Relaxed surfaces of CdHgSe2 (I-42d)

Miller indices refer to the conventional cell with roughly a = 6.1 Å, c = 12.2 Å. A slab's termination, or an adsorbate's site, needn't be the most stable one. Unless it was free, the lattice is the bulk crystal's, which may come from another functional.

A (110) slab (10 Cd, 10 Hg and 20 Se atoms), relaxed in r2SCAN+rVV10 with the first 16 atoms held:
40
Lattice="7.5055 0 0 -2.5207 7.0696 0 0 0 33.8697" pbc="T T F"
Hg 3.753 0 13.691
Se 3.753 2.662 13.704
Cd -1.26 3.535 13.691
Se -1.275 6.175 13.678
Se 0.001 2.662 15.84
Hg 0 0 15.854
Cd 2.492 3.535 15.854
Se 2.478 6.175 15.867
Cd 3.753 0 18.016
Se 3.738 2.64 18.003
Hg -1.26 3.535 18.016
Se -1.26 6.197 18.029
Cd 0 0 20.179
Se -0.015 2.64 20.192
Hg 2.492 3.535 20.179
Se 2.493 6.197 20.165
Se -0.066 2.7 6.956
Se 2.354 6.253 7.016
Hg 7.114 0.239 7.767
Cd 2.145 3.788 7.775
Hg -1.219 3.521 9.147
Cd 3.745 0.018 9.233
Se 3.761 2.656 9.437
Se -1.262 6.189 9.447
Se -0.069 2.677 11.485
Se 2.451 6.232 11.468
Cd 7.469 0.035 11.582
Hg 2.428 3.571 11.606
Hg 3.689 0.037 22.264
Cd 6.209 3.569 22.288
Se 3.711 2.697 22.401
Se -1.329 6.212 22.384
Se -0.002 2.654 24.423
Se 2.501 6.191 24.433
Cd 2.484 3.552 24.637
Hg -2.479 7.056 24.723
Cd 3.405 0.253 26.095
Hg 5.854 3.774 26.102
Se 3.614 2.718 26.854
Se -1.326 6.235 26.914
